Relaxed structures: amorphous Al63Zr25Si12 oxide

A learned potential made each cell by melting and quenching, and DFT then relaxed it at 0 K.

A cell of the glass, with its volume free (Al24O64Si5Zr9), relaxed in r2SCAN+rVV10:
102
Lattice="10.6429 0 0 0 10.6429 0 0 0 10.6429" pbc="T T T"
O 5.758 9.77 0.002
O 8.77 0.878 0.222
O 7.889 3.543 0.483
Al 1.277 5.032 0.585
Al 2.338 10.499 0.613
O 6.231 1.69 0.709
Al 3.421 3.122 0.654
Al 5.21 0.354 1.106
O 1.661 3.256 1.136
O 5.048 3.99 1.08
O 10.198 5.266 1.139
O 9.673 8.519 1.068
O 3.516 1.093 1.164
O 4.59 7.007 1.162
O 7.739 6.15 1.337
Al 7.843 1.944 1.462
Zr 9.781 10.36 1.589
O 2.589 9.171 1.844
O 1.867 6.115 1.912
Al 6.205 6.668 1.955
Al 3.064 7.458 2.009
Zr 8.709 4.5 2.143
O 9.716 2.593 2.237
O 1.041 0.482 2.415
Al 0.814 2.307 2.375
O 8.018 0.557 2.58
Si 5.582 3.838 2.643
O 5.279 10.063 2.573
O 7.058 3.177 2.831
O 5.719 5.406 3.121
O 4.307 3.105 3.227
O 6.558 7.759 3.317
Al 2.212 10.173 3.401
Al 1.541 5.989 3.655
O 2.948 7.19 3.717
Si 5.842 9.147 3.715
O 1.818 2.547 3.792
O 9.591 9.801 3.765
O 0.131 4.596 4.053
O 8.363 5.605 4.236
O 0.065 6.986 4.236
Al 8.234 0.201 4.284
O 3.352 0.384 4.448
Al 3.592 2.123 4.426
Al 10.51 8.708 4.714
O 1.556 9.143 4.655
O 4.666 8.72 4.775
O 6.747 9.983 4.812
Si 9.843 5.703 4.902
Al 1.432 3.641 5.089
Zr 6.461 6.183 5.147
O 2.246 5.267 5.15
O 5.343 1.71 5.299
O 5.926 4.302 5.514
O 8.439 1.319 5.615
Zr 2.933 7.711 5.666
O 3.04 2.964 5.902
Zr 4.814 10.5 5.931
O 4.478 6.456 6.102
O 9.849 8.613 6.276
O 0.499 2.851 6.369
O 9.968 5.645 6.473
Zr 6.603 2.642 6.641
Zr 4.04 4.551 6.585
Al 9.563 2.126 6.687
O 8.476 3.524 6.885
O 7.066 6.582 6.907
O 3.479 9.181 6.961
O 1.402 7.341 7.238
Si 0.111 8.44 7.59
O 4.838 0.753 7.691
O 5.344 3.655 7.841
O 2.415 4.738 7.884
Al 9.342 4.75 7.866
O 0.938 9.776 7.901
Al 1.316 3.301 7.953
O 9.803 1.213 8.211
O 1.946 1.736 8.531
O 5.541 8.415 8.462
Al 1.851 6.281 8.62
O 7.194 2.143 8.656
Al 6.919 6.547 8.675
Al 3.832 8.813 8.659
O 7.609 10.096 8.665
O 10.601 3.946 8.751
O 9.915 7.932 8.838
Al 0.664 0.501 8.869
Al 3.629 1.173 8.861
O 8.373 5.572 9.05
Al 8.329 0.915 9.18
O 3.285 7.201 9.239
O 5.697 5.551 9.547
Si 6.626 9.136 9.465
O 3.222 10.198 9.642
O 4.2 2.511 9.808
Zr 6.168 3.372 9.936
O 7.426 7.774 9.904
O 0.786 6.244 9.972
Al 4.216 6.058 10.3
O 2.984 4.84 10.534
Zr 9.409 6.893 10.495
O 0.722 0.115 10.591

A cell of the glass, with its volume free (Al24O64Si5Zr9), relaxed in r2SCAN+rVV10:
102
Lattice="10.5775 0 0 0 10.5775 0 0 0 10.5775" pbc="T T T"
O 8.17 0.513 0.009
O 9.161 6.602 0.011
Zr 8.912 2.707 0.053
Zr 6.343 10.068 0.318
Al 0.83 5.36 0.521
O 7.404 3.693 0.717
O 2.569 4.674 0.795
O 4.939 8.232 0.828
O 4.429 0.381 0.86
Al 1.432 8.316 0.874
Al 2.438 0.289 1.022
O 5.129 5.428 1.031
Al 6.242 7.019 0.969
O 7.459 8.492 1.152
O 10.335 8.664 1.342
O 4.367 2.913 1.355
O 0.66 0.593 1.468
Al 6.405 4.479 1.889
Zr 9.014 7.212 1.919
O 2.48 9.214 1.949
O 9.223 2.215 2.058
O 0.001 5.739 2.087
Al 2.819 3.438 2.217
O 7.209 6.085 2.17
O 6.863 0.831 2.272
Al 4.001 8.516 2.379
O 2.721 1.49 2.534
O 1.077 3.431 2.498
Zr 4.938 1.422 2.687
Si 8.22 1.344 3.041
O 5.97 3.39 3.209
O 3.692 7.034 3.155
O 4.709 9.892 3.239
Zr 0.691 1.444 3.286
O 9.24 0.126 3.401
Al 0.169 4.637 3.512
O 3.364 4.092 3.831
O 9.244 7.922 3.888
O 9.13 5.08 4.252
O 7.983 2.118 4.419
Al 3.5 5.846 4.357
O 10.543 3.05 4.595
Al 9.674 9.508 4.601
O 4.865 1.448 4.735
O 0.73 10.179 4.73
O 1.271 5.407 4.839
Al 4.818 10.255 4.937
Al 8.845 6.629 5.04
Zr 5.402 3.442 5.134
O 5.122 5.543 5.06
O 2.069 1.694 5.239
Al 8.85 3.477 5.172
O 6.229 9.542 5.506
O 7.235 4.046 5.817
O 3.41 9.675 5.841
Al 1.913 0.091 5.936
O 2.863 6.802 5.865
Zr 1.741 3.512 5.955
O 7.454 7.014 5.957
O 10.164 6.899 6.18
Si 1.225 6.518 6.272
O 9.09 9.359 6.261
Al 5.994 6.242 6.379
O 3.65 3.918 6.531
Al 3.508 8.175 6.816
O 9.431 3.703 6.876
O 1.304 8.115 7.119
Zr 7.092 9.11 7.145
O 5.201 7.602 7.219
O 5.549 2.492 7.333
O 1.158 5.345 7.409
Al 9.972 8.316 7.394
Al 7.747 4.189 7.537
O 7.305 0.455 7.624
O 1.71 0.206 7.702
O 6.075 5.053 7.709
O 1.192 2.946 7.828
Al 4.706 3.982 7.929
Al 10.491 4.318 8.207
Si 6.605 1.694 8.301
O 8.446 7.848 8.288
O 8.708 5.33 8.478
O 3.38 8.613 8.527
Al 1.702 9.189 8.628
O 7.722 2.82 8.727
Al 1.38 1.553 8.851
O 10.452 9.186 8.861
Al 4.878 7.735 9.137
O 6.041 9.17 9.121
Si 8.192 6.623 9.328
O 3.995 6.192 9.402
O 5.748 1.336 9.639
O 10.402 1.428 9.639
O 4.248 3.69 9.581
O 6.624 6.722 9.799
O 10.499 4.162 10.045
O 2.597 1.559 10.133
O 1.703 9.717 10.316
Al 4.28 2.004 10.391
Si 3.947 5.067 10.53
O 1.448 6.882 10.552
Zr 10.002 10.225 10.576

A cell of the glass, with its volume free (Al24O64Si4Zr10), relaxed in r2SCAN+rVV10:
102
Lattice="10.6957 0 0 0 10.6957 0 0 0 10.6957" pbc="T T T"
O 0.033 10.191 0.02
O 2.377 0.697 0.052
O 0.467 5.273 0.117
O 4.859 0.863 0.241
Zr 6.157 2.336 0.174
Zr 0.429 7.2 0.172
O 2.068 8.748 0.548
O 2.782 3.809 0.553
O 7.105 9.545 0.562
O 7.008 5.707 0.954
Al 3.277 7.44 0.961
O 9.407 7.356 1.02
O 0.344 2.236 1.093
O 4.157 5.832 1.281
Al 10.493 0.538 1.413
O 4.706 8.482 1.409
O 9.296 4.52 1.845
Al 8.486 6.132 1.802
Si 7.484 10.322 1.88
O 6.69 1.067 2
Al 2.603 4.844 2.034
O 1.848 6.65 2.027
O 9.002 0.005 2.081
O 6.15 3.346 2.139
O 0.851 0.524 2.836
Zr 5.801 5.374 2.809
O 1.249 4.072 2.878
Al 5.196 8.679 3.145
Al 1.107 2.266 3.175
O 0.526 8.64 3.217
O 6.88 9.506 3.226
Si 6.345 2.143 3.264
O 3.788 4.513 3.293
O 7.656 6.43 3.324
Al 10.211 4.414 3.363
Si 1.021 7.157 3.416
O 10.367 6.267 3.627
O 5.008 7.037 3.747
O 10.286 2.681 3.962
O 4.972 1.869 4.057
Al 0.434 10.093 4.112
O 7.517 1.92 4.344
O 2.345 1.983 4.441
O 4.19 9.34 4.404
O 6.032 4.398 4.588
O 2.033 6.878 4.593
O 8.939 4.683 4.678
Al 8.817 6.487 4.741
Al 7.838 9.837 4.787
Zr 3.877 3.368 4.876
O 9.527 10.508 4.876
O 8.305 8.205 5.271
Zr 8.986 2.865 5.504
Zr 3.757 7.139 5.511
O 1.357 10.222 5.605
O 6.503 10.503 5.812
Al 4.823 9.92 5.916
Al 2.202 1.081 6.037
O 4.216 5.312 5.989
Al 6.016 4.649 6.373
O 9.47 6.518 6.544
Al 10.16 0.196 6.569
O 2.464 3.069 6.652
O 7.389 3.493 6.741
O 5.043 8.303 6.67
O 3.83 0.441 6.768
O 5.03 3.101 6.789
O 8.646 1.152 6.899
O 0.651 1.457 6.934
Zr 6.654 1.6 6.965
O 9.994 3.712 7.014
Al 8.883 8.129 6.996
O 2.456 7.537 7.198
O 10.251 9.261 7.272
Al 0.867 3.167 7.6
O 6.368 5.883 7.637
Al 10.013 5.337 7.705
Al 1.205 8.693 7.722
Al 3.685 3.474 7.858
O 1.046 5.047 7.898
Al 6.006 7.752 8.075
O 7.606 8.393 8.056
Al 2.175 6.26 8.46
O 3.546 5.031 8.579
O 5.983 1.419 8.79
O 2.017 9.883 8.793
O 0.588 7.443 8.875
O 3.227 2.316 9.065
Zr 4.1 0.399 9.192
O 9.028 5.246 9.19
O 5.038 9.295 9.165
O 0.608 2.838 9.355
Zr 7.018 5.301 9.626
O 5.926 7.087 9.791
O 5.387 4.078 10.103
O 2.764 6.604 10.157
O 7.942 3.156 10.31
Al 3.834 5.029 10.347
Al 1.964 2.424 10.437
Si 1.588 10.039 10.376
Al 5.782 8.654 10.631
Zr 9.907 3.748 10.671

A cell of the glass, with its volume free (Al24O64Si5Zr9), relaxed in r2SCAN+rVV10:
102
Lattice="10.6194 0 0 0 10.6194 0 0 0 10.6194" pbc="T T T"
Zr 1.965 5.317 0.008
O 9.173 0.662 0.113
O 8.065 5.588 0.154
Al 7.86 7.305 0.361
Al 3.528 0.229 0.51
Al 7.665 3.929 0.555
O 3.807 5.999 0.65
Al 10.574 7.621 0.559
O 4.215 9.131 0.655
O 0.023 5.764 0.832
O 6.092 7.152 0.811
Al 8.743 9.703 0.928
O 4.13 1.995 0.953
O 0.158 9.561 0.996
O 6.944 2.309 1.072
O 9.022 7.978 1.493
O 1.684 4.044 1.751
Zr 4.227 7.574 1.916
O 2.508 0.472 1.981
O 8.947 3.874 2.043
O 0.081 1.357 2.291
Zr 8.764 1.807 2.337
Al 5.664 2.268 2.333
O 2.312 7.807 2.364
O 8.052 10.397 2.404
Al 0.943 10.457 2.363
Zr 2.804 2.485 2.729
O 4.584 3.588 2.738
Zr 0.009 4.824 2.729
O 4.828 0.947 3.175
O 0.275 6.733 3.385
O 6.979 2.545 3.524
O 4.849 8.873 3.534
O 4.705 6.349 3.604
Si 1.435 7.837 3.728
O 1.172 9.531 3.897
Al 4.516 4.678 4.114
Al 8.093 10.244 4.166
Si 5.034 10.376 4.199
O 8.9 1.179 4.333
O 0.239 3.397 4.311
O 2.849 4.256 4.369
O 2.341 1.718 4.548
Al 5.457 7.543 4.62
O 7.149 7.581 4.56
O 6.495 10.251 4.865
O 9.171 9.115 5.033
Si 6.97 3.162 5.064
O 5.918 4.369 5.07
O 2.161 7.437 5.087
Al 1.935 0.167 5.346
O 8.504 3.687 5.338
Al 9.828 2.258 5.391
Al 1.648 3.668 5.451
Si 8.401 7.702 5.528
O 3.928 10.358 5.456
O 9.204 6.336 5.55
O 0.287 0.855 5.829
O 6.661 2.016 6.137
O 0.807 5.139 6.167
O 4.903 7.786 6.266
Al 9.571 4.803 6.384
Al 1.436 6.716 6.484
Al 4.676 9.492 6.844
O 1.696 9.787 6.828
O 10.162 3.132 6.95
Zr 10.153 9.928 6.923
O 4.177 4.981 7.035
O 8.256 8.192 7.117
O 2.194 3.148 7.172
O 0.243 7.752 7.309
Al 7.019 0.949 7.427
Al 4.312 6.651 7.529
O 8.79 0.681 7.613
O 6.093 10.09 7.686
O 2.598 6.931 7.795
Si 3.598 3.735 7.863
O 4.588 2.479 8.025
O 9.087 5.442 8.004
Al 9.345 7.175 8.025
Al 0.716 3.105 8.24
O 3.896 9.1 8.355
Zr 1.907 8.772 8.69
O 10.602 9.667 8.905
O 7.103 1.808 8.982
O 5.321 6.893 8.957
O 0.199 1.745 9.187
Al 8.907 1.749 9.273
O 0.624 4.556 9.252
O 3.253 4.162 9.411
Zr 5.596 9.11 9.658
Al 9.543 5.111 9.762
O 9.456 7.264 9.751
Zr 5.357 2.364 9.859
O 5.018 0.362 10.019
O 8.892 3.408 9.976
O 2.144 10.521 10.013
Al 0.371 0.249 10.159
O 1.517 7.4 10.266
Al 5.354 5.873 10.398
O 7.509 9.047 10.362
O 5.974 4.255 10.47

A cell of the glass, with its volume free (Al24O64Si4Zr10), relaxed in r2SCAN+rVV10:
102
Lattice="10.5634 0 0 0 10.5634 0 0 0 10.5634" pbc="T T T"
Al 7.736 10.04 0.158
Zr 2.274 8.01 0.359
Al 0.548 0.639 0.734
Al 8.696 1.729 1.007
O 1.637 2.145 1.041
O 8.197 8.519 1.036
O 9.49 0.047 1.095
O 8.539 5.991 1.092
O 3.713 6.771 1.089
O 6.199 10.317 1.091
Al 9.807 4.82 1.232
O 4.831 2.268 1.313
Al 5.32 8.795 1.296
O 3.597 9.282 1.374
O 9.203 3.245 1.567
O 5.82 5.128 1.622
O 0.672 8.008 1.738
Zr 3.184 0.685 1.815
Al 9.605 8.945 2.022
Al 5.995 1.155 2.295
O 7.716 1.345 2.415
O 1.179 0.095 2.469
Al 5.03 3.771 2.45
O 0.465 5.229 2.504
O 5.797 7.616 2.46
O 3.448 4.568 2.777
Al 4.428 6.338 2.76
Zr 7.416 6.414 2.943
Al 0.393 6.895 3.14
O 4.66 0.389 3.179
O 9.282 7.582 3.219
Zr 1.712 3.684 3.327
O 2.757 2.002 3.529
O 5.941 2.695 3.546
O 10.41 2.061 3.603
O 8.246 4.758 3.57
O 9.543 9.919 3.634
O 3.372 7.354 3.7
Si 0.222 0.481 3.777
Zr 8.291 2.858 3.789
O 5.548 5.589 4.04
O 0.759 7.093 4.809
Al 8.913 8.567 4.844
O 7.709 7.19 4.918
Zr 4.347 1.703 4.964
Si 3.857 7.949 5.102
O 5.317 8.685 5.122
O 0.768 0.119 5.237
O 1.395 4.379 5.185
O 4.141 3.652 5.54
O 5.853 0.697 5.714
O 8.632 2.772 5.652
Al 5.055 5.156 5.673
O 2.832 8.99 5.719
O 7.723 9.513 5.941
Al 0.611 5.836 6.062
O 4.001 6.606 6.134
Si 6.1 9.723 6.092
O 9.412 5.357 6.18
Al 1.242 8.68 6.329
Al 7.896 6.251 6.361
O 9.986 8.653 6.352
O 3.101 1.496 6.507
O 6.579 5.048 6.683
Al 0.283 0.644 6.841
Al 9.657 3.65 6.815
Zr 2.314 3.286 6.875
O 0.374 2.373 6.951
O 1.675 7.018 7.114
Al 8.628 9.157 7.516
O 9.269 0.39 7.641
O 5.721 9.47 7.643
O 0.605 4.73 7.653
O 3.309 4.808 7.683
O 7.996 7.369 7.71
O 1.354 10.074 7.684
Si 3.12 6.402 7.794
O 8.55 3.321 8.242
Al 6.937 4.146 8.22
O 4.585 6.793 8.485
O 5.732 2.962 8.561
Al 8.897 1.649 8.806
Al 4.999 8.469 8.803
O 2.297 2.656 8.916
Al 0.66 5.743 9.104
Al 2.433 10.327 9.058
O 3.335 8.847 9.193
O 8.18 9.247 9.236
O 2.252 6.478 9.397
O 6.919 5.439 9.452
O 10.092 6.967 9.506
Zr 4.263 2.546 9.739
Zr 8.189 7.182 9.868
O 10.31 1.776 9.978
O 3.556 0.704 10.124
O 7.785 1.246 10.132
Al 1.082 2.966 10.123
O 5.841 8.009 10.302
O 0.373 4.539 10.401
Zr 5.054 5.793 10.363
O 1.37 9.942 10.443
O 3.846 4.301 10.456
